Relaxed structures: Ga(010) on BaO-ended BaTiO3(001) (cubic perovskite structure)

The metal film is strained to fit the substrate, and the learned potential PET-MAD placed it. DFT then relaxed the substrate's upper half and the film's two nearest planes, with the rest of the film rigid.

The interface (15 Ba, 48 Ga, 45 O and 15 Ti atoms), relaxed in r2SCAN+rVV10:
123
Lattice="3.9824 7.9648 0 -7.9648 3.9824 0 0 0 33.6354" pbc="T T F"
O -0.102 1.928 5.5
O -6.037 3.88 5.5
O -2.054 3.88 5.5
O 1.928 3.88 5.5
O -4.084 5.91 5.5
O -0.102 5.91 5.5
O -2.054 7.863 5.5
O 1.928 7.863 5.5
O -4.084 9.892 5.5
O -0.102 9.892 5.5
Ti -1.915 2.065 5.63
Ti -5.898 6.048 5.63
Ti -1.915 6.048 5.63
Ti 2.067 6.048 5.63
Ti -1.915 10.03 5.63
Ba -7.955 3.991 7.445
Ba -3.973 3.991 7.445
Ba 0.009 3.991 7.445
Ba -3.973 7.974 7.445
Ba 0.009 7.974 7.445
O -2.004 1.978 7.501
O -5.986 5.961 7.501
O -2.004 5.961 7.501
O 1.979 5.961 7.501
O -2.004 9.943 7.501
O -3.982 1.991 9.522
Ti -1.991 1.991 9.522
O 0 1.991 9.522
O -5.974 3.982 9.522
O -1.991 3.982 9.522
O 1.991 3.982 9.522
Ti -5.974 5.974 9.522
O -3.982 5.974 9.522
Ti -1.991 5.974 9.522
O 0 5.974 9.522
Ti 1.991 5.974 9.522
O -1.991 7.965 9.522
O 1.991 7.965 9.522
O -3.982 9.956 9.522
Ti -1.991 9.956 9.522
O -1.969 1.988 11.466
Ba -3.962 3.958 11.484
Ba -0.032 4.013 11.484
O -5.975 5.971 11.543
O -2.012 5.971 11.466
O 1.993 5.952 11.467
Ba 3.95 7.944 11.483
Ba -3.961 7.996 11.484
Ba -0.009 7.968 11.485
O -1.988 9.977 11.466
Ti -5.996 5.986 13.394
O -3.964 1.987 13.519
O -1.99 3.969 13.518
O 0.005 5.972 13.514
O 1.993 7.948 13.514
O -1.989 7.961 13.518
O -3.967 9.963 13.518
Ti -2.039 2.008 13.577
O 0.059 1.975 13.588
O -5.956 4.013 13.593
O -4.008 5.964 13.582
Ti -2.023 5.997 13.576
Ti 1.957 6.015 13.573
O -5.966 7.912 13.576
Ti -2.018 9.974 13.578
O -2 1.973 15.418
Ba -0.03 4.022 15.435
O -1.989 5.969 15.415
O 1.992 5.984 15.418
O -1.974 9.949 15.416
Ba -3.976 3.964 15.506
Ba -3.982 7.996 15.453
Ba -0.029 7.959 15.516
Ba 3.941 7.957 15.485
O -5.952 5.978 15.842
Ga -6.095 6.042 17.66
Ga -2.092 8.97 18.65
Ga -0.151 2.969 18.921
Ga -6.39 3.697 18.924
Ga -0.469 5.661 18.923
Ga -2.48 1.593 18.95
Ga -4.435 7.578 19.015
Ga 1.564 7.088 20.1
Ga -4.384 2.808 20.372
Ga -5.14 5.459 20.446
Ga -2.556 6.428 20.393
Ga -0.283 0.736 20.472
Ga 1.535 4.43 20.479
Ga -4.005 9.897 20.481
Ga -1.988 3.885 20.552
Ga -0.677 8.195 20.834
Ga -0.916 0.871 22.918
Ga -4.899 2.863 22.918
Ga -1.235 3.52 22.918
Ga 1.075 4.854 22.918
Ga -5.217 5.511 22.918
Ga -2.908 6.845 22.918
Ga 0.756 7.502 22.918
Ga -3.226 9.493 22.918
Ga -2.908 1.867 24.342
Ga 0.756 2.524 24.342
Ga -6.89 3.858 24.342
Ga -3.226 4.515 24.342
Ga -0.916 5.849 24.342
Ga 2.748 6.506 24.342
Ga -4.899 7.841 24.342
Ga -1.235 8.498 24.342
Ga -2.23 1.528 26.699
Ga 0.079 2.862 26.699
Ga -6.213 3.519 26.699
Ga -3.903 4.854 26.699
Ga -0.239 5.511 26.699
Ga 2.071 6.845 26.699
Ga -4.222 7.502 26.699
Ga -1.912 8.836 26.699
Ga -0.239 0.533 28.124
Ga -4.222 2.524 28.124
Ga -1.912 3.858 28.124
Ga 1.752 4.515 28.124
Ga -5.894 5.849 28.124
Ga -2.23 6.506 28.124
Ga 0.079 7.84 28.124
Ga -3.903 9.832 28.124

The strained film alone (48 Ga atoms), relaxed in r2SCAN+rVV10:
48
Lattice="3.9824 7.9648 0 -7.9648 3.9824 0 0 0 33.6354" pbc="T T F"
Ga -6.253 6.056 18.003
Ga -2.095 8.96 18.387
Ga -0.42 3.098 18.819
Ga -6.411 3.62 18.911
Ga -4.39 7.631 18.905
Ga -0.457 5.678 19.24
Ga -2.507 1.588 19.251
Ga 1.602 7.058 20.293
Ga -4.472 2.838 20.405
Ga -2.631 6.502 20.403
Ga -0.225 0.766 20.466
Ga 1.563 4.327 20.464
Ga -5.142 5.487 20.452
Ga -3.969 9.867 20.462
Ga -2.14 3.963 20.63
Ga -0.711 8.226 20.767
Ga -0.916 0.871 22.918
Ga -4.899 2.863 22.918
Ga -1.235 3.52 22.918
Ga 1.075 4.854 22.918
Ga -5.217 5.511 22.918
Ga -2.908 6.845 22.918
Ga 0.756 7.502 22.918
Ga -3.226 9.493 22.918
Ga -2.908 1.867 24.342
Ga 0.756 2.524 24.342
Ga -6.89 3.858 24.342
Ga -3.226 4.515 24.342
Ga -0.916 5.849 24.342
Ga 2.748 6.506 24.342
Ga -4.899 7.841 24.342
Ga -1.235 8.498 24.342
Ga -2.23 1.528 26.699
Ga 0.079 2.862 26.699
Ga -6.213 3.519 26.699
Ga -3.903 4.854 26.699
Ga -0.239 5.511 26.699
Ga 2.071 6.845 26.699
Ga -4.222 7.502 26.699
Ga -1.912 8.836 26.699
Ga -0.239 0.533 28.124
Ga -4.222 2.524 28.124
Ga -1.912 3.858 28.124
Ga 1.752 4.515 28.124
Ga -5.894 5.849 28.124
Ga -2.23 6.506 28.124
Ga 0.079 7.84 28.124
Ga -3.903 9.832 28.124

The substrate's slab alone (15 Ba, 45 O and 15 Ti atoms), relaxed in r2SCAN+rVV10:
75
Lattice="3.9824 7.9648 0 -7.9648 3.9824 0 0 0 33.6354" pbc="T T F"
O -0.102 1.928 5.5
O -6.037 3.88 5.5
O -2.054 3.88 5.5
O 1.928 3.88 5.5
O -4.084 5.91 5.5
O -0.102 5.91 5.5
O -2.054 7.863 5.5
O 1.928 7.863 5.5
O -4.084 9.892 5.5
O -0.102 9.892 5.5
Ti -1.915 2.065 5.63
Ti -5.898 6.048 5.63
Ti -1.915 6.048 5.63
Ti 2.067 6.048 5.63
Ti -1.915 10.03 5.63
Ba -7.955 3.991 7.445
Ba -3.973 3.991 7.445
Ba 0.009 3.991 7.445
Ba -3.973 7.974 7.445
Ba 0.009 7.974 7.445
O -2.004 1.978 7.501
O -5.986 5.961 7.501
O -2.004 5.961 7.501
O 1.979 5.961 7.501
O -2.004 9.943 7.501
O -3.982 1.991 9.522
Ti -1.991 1.991 9.522
O 0 1.991 9.522
O -5.974 3.982 9.522
O -1.991 3.982 9.522
O 1.991 3.982 9.522
Ti -5.974 5.974 9.522
O -3.982 5.974 9.522
Ti -1.991 5.974 9.522
O 0 5.974 9.522
Ti 1.991 5.974 9.522
O -1.991 7.965 9.522
O 1.991 7.965 9.522
O -3.982 9.956 9.522
Ti -1.991 9.956 9.522
O -1.996 1.994 11.476
Ba -3.979 3.976 11.461
Ba 0.004 3.976 11.461
O -5.978 5.977 11.476
O -1.996 5.977 11.476
O 1.986 5.977 11.476
Ba -3.979 7.959 11.461
Ba 0.004 7.959 11.461
O -1.996 9.959 11.476
Ba -3.979 11.941 11.461
Ti -1.962 1.958 13.538
O -0.019 1.999 13.516
O -5.983 4 13.516
O -2.001 4 13.516
O 1.982 4 13.516
Ti -5.945 5.94 13.538
Ti -1.962 5.94 13.538
Ti 2.02 5.94 13.538
O -4.001 5.981 13.516
O -0.019 5.981 13.516
O -2.001 7.982 13.516
O 1.982 7.982 13.516
Ti -1.962 9.922 13.538
O -4.001 9.963 13.516
O -0.019 9.963 13.516
O -2.002 2.001 15.429
Ba -3.971 3.967 15.394
Ba 0.012 3.967 15.394
O -5.985 5.983 15.429
O -2.002 5.983 15.429
O 1.98 5.983 15.429
Ba -3.971 7.949 15.394
Ba 0.012 7.949 15.394
O -2.002 9.965 15.429
Ba -3.971 11.932 15.394

The strained film alone (48 Ga atoms), relaxed in r2SCAN+rVV10:
48
Lattice="3.9824 7.9648 0 -7.9648 3.9824 0 0 0 33.6354" pbc="T T F"
Ga -3.49 2.872 17.415
Ga -1.237 4.235 17.391
Ga -7.473 4.864 17.415
Ga -5.219 6.226 17.391
Ga -1.499 6.855 17.415
Ga 0.754 8.217 17.391
Ga -5.482 8.846 17.415
Ga -3.228 10.209 17.391
Ga -1.514 1.879 18.985
Ga 0.757 3.232 18.979
Ga -5.496 3.87 18.985
Ga -3.225 5.223 18.979
Ga 0.477 5.861 18.985
Ga 2.749 7.214 18.979
Ga -3.505 7.852 18.985
Ga -1.234 9.205 18.979
Ga -2.209 2.232 21.402
Ga -6.192 4.223 21.402
Ga -2.528 4.88 21.402
Ga -0.218 6.214 21.402
Ga -6.51 6.871 21.402
Ga -4.2 8.205 21.402
Ga -0.537 8.862 21.402
Ga -4.519 10.853 21.402
Ga -0.218 1.236 22.827
Ga -4.201 3.227 22.827
Ga -0.536 3.884 22.827
Ga 1.773 5.218 22.827
Ga -4.519 5.875 22.827
Ga -2.209 7.21 22.827
Ga 1.455 7.867 22.827
Ga -2.528 9.858 22.827
Ga -3.523 2.889 25.184
Ga -1.214 4.223 25.184
Ga -7.506 4.88 25.184
Ga -5.196 6.214 25.184
Ga -1.532 6.871 25.184
Ga 0.778 8.205 25.184
Ga -5.514 8.862 25.184
Ga -3.205 10.196 25.184
Ga -1.532 1.893 26.609
Ga 0.778 3.227 26.609
Ga -5.515 3.884 26.609
Ga -3.205 5.218 26.609
Ga 0.459 5.875 26.609
Ga 2.769 7.21 26.609
Ga -3.523 7.867 26.609
Ga -1.214 9.201 26.609
